Relaxed structures from a DFT study of these cases:
- a full inhibitor layer of acetylacetone (enol) (bound by Hacac + OH* → C5H7O2* + H2O) on Cu2O(100) with 5.6 bridging OH per nm² (a model of copper's native oxide)
- an inhibitor layer of acetylacetone (enol) (bound by Hacac + OH* → C5H7O2* + H2O) on Cu2O(100) with 5.6 bridging OH per nm² (a model of copper's native oxide)

They can include metastable forms and reference structures, such as a clean host or a free molecule. Learned potentials proposed many of the starting structures, and made any amorphous part.

A slab (C15Cu64H34O43), relaxed in r2SCAN+rVV10 with the first 56 atoms held:
156
Lattice="11.9648 0 0 0 11.9648 0 0 0 30" pbc="T T F"
H 2.984 0.804 6.008
H 8.967 0.816 6.012
H 5.975 3.802 6.002
H 11.955 3.81 6.005
H 2.991 6.791 6.003
H 8.97 6.787 6
H 5.982 9.79 6.003
H 11.963 9.783 6.015
O 5.976 2.989 6.521
O 11.957 2.994 6.521
O 2.989 5.976 6.522
O 8.971 5.975 6.521
O 5.98 8.975 6.521
O 11.962 8.967 6.53
O 2.984 11.954 6.526
O 8.966 11.963 6.525
Cu 1.565 0.014 7.71
Cu 4.402 0.014 7.711
Cu 7.549 0.019 7.712
Cu 10.384 0.017 7.71
Cu 1.411 3.013 7.706
Cu 4.558 3.011 7.706
Cu 7.394 3.013 7.707
Cu 10.54 3.014 7.707
Cu 1.57 6.001 7.707
Cu 4.406 5.999 7.709
Cu 7.552 5.999 7.706
Cu 10.388 6.001 7.708
Cu 1.416 8.988 7.714
Cu 4.563 8.997 7.707
Cu 7.397 8.995 7.708
Cu 10.542 8.988 7.713
O 5.975 0.001 8.656
O 2.984 2.989 8.651
O 8.967 2.991 8.653
O 5.98 5.982 8.652
O 11.962 5.983 8.652
O 2.992 8.972 8.655
O 8.968 8.971 8.656
O 11.957 11.963 8.655
Cu 2.983 1.487 9.713
Cu 5.978 1.505 9.71
Cu 8.969 1.488 9.714
Cu 11.959 1.503 9.708
Cu 2.985 4.491 9.708
Cu 5.98 4.481 9.716
Cu 8.97 4.493 9.71
Cu 11.96 4.482 9.714
Cu 2.989 7.469 9.715
Cu 5.978 7.486 9.708
Cu 8.969 7.469 9.718
Cu 11.961 7.485 9.71
Cu 2.986 10.476 9.71
Cu 5.977 10.463 9.717
Cu 8.969 10.476 9.71
Cu 11.958 10.46 9.715
O 3.024 0.001 10.79
O 0.005 2.988 10.79
O 5.972 2.99 10.794
O 2.957 5.974 10.791
O 8.957 5.978 10.793
O 0.014 8.97 10.785
O 5.97 8.97 10.786
O 8.98 11.963 10.791
Cu 7.497 2.98 11.829
Cu 7.471 8.944 11.838
Cu 1.45 2.985 11.92
Cu 4.477 2.981 11.866
Cu 10.507 3 11.898
Cu 1.507 5.985 11.918
Cu 4.403 5.993 11.916
Cu 7.453 5.975 11.86
Cu 10.458 5.965 11.864
Cu 10.496 8.932 11.863
Cu 1.51 8.961 11.852
Cu 4.486 8.962 11.864
Cu 1.539 11.928 11.869
Cu 4.521 11.918 11.865
Cu 7.535 11.948 11.918
Cu 10.446 11.955 11.894
O 2.977 2.965 12.939
O 8.985 2.973 12.904
O 5.938 5.993 12.914
O 11.952 5.959 12.93
O 8.975 8.943 12.889
O 2.996 8.953 12.918
O 0.017 11.91 12.898
O 6.018 11.89 12.946
Cu 6.049 1.529 13.835
Cu 6.059 4.401 13.813
Cu 8.92 4.575 13.83
Cu 3.17 1.387 13.855
Cu 0.037 1.505 13.854
Cu 2.992 4.522 13.909
Cu 3.015 7.384 13.935
Cu 8.958 7.388 13.859
Cu 0.035 7.534 13.888
Cu 5.995 7.543 13.892
Cu 6.086 10.329 13.909
Cu 0.083 10.352 13.861
Cu 3.14 10.513 13.894
Cu 9.079 10.496 13.852
Cu 9.086 1.428 13.95
Cu 0.029 4.402 13.954
O 6.139 2.971 14.976
O 8.917 5.987 15.038
O 0.086 2.881 15.11
O 6.119 8.929 15.119
O 0.133 8.963 15.067
O 9.155 11.875 15.11
O 3.312 11.955 15.062
O 3.043 5.91 15.159
H 7.038 2.964 15.364
H 1.033 8.932 15.445
H 4.214 11.948 15.41
H 9.8 5.946 15.455
H 7.002 8.844 15.504
O 8.723 2.619 15.773
O 11.511 5.545 15.788
O 2.784 8.647 15.758
H 1.841 1.196 16.314
H 4.8 4.132 16.252
C 0.452 2.814 16.363
C 3.583 5.884 16.355
H 10.544 9.985 16.358
C 9.393 11.788 16.393
H 0.173 0.718 16.558
H 3.136 3.85 16.737
H 8.833 9.763 16.677
C 0.914 1.475 16.829
C 3.458 8.347 16.777
C 9.034 2.242 16.929
C 3.979 4.538 16.854
C 0.031 5.219 16.9
C 9.688 10.414 16.893
C 3.798 7.013 17.122
C 0.449 3.901 17.218
H 4.842 9.88 17.159
C 9.378 0.904 17.255
H 0.8 7.091 17.523
H 9.111 4.257 17.616
C 3.949 9.471 17.644
H 3.201 10.263 17.683
H 1.077 1.453 17.905
H 4.281 4.567 17.9
C 0.164 6.303 17.934
C 8.979 3.261 18.037
H 9.875 10.402 17.965
H 11.147 6.75 18.111
H 4.308 6.858 18.064
H 0.813 3.723 18.221
H 9.619 0.693 18.289
H 7.989 3.218 18.502
H 4.219 9.146 18.648
H 9.723 3.07 18.81
H 0.585 5.952 18.875
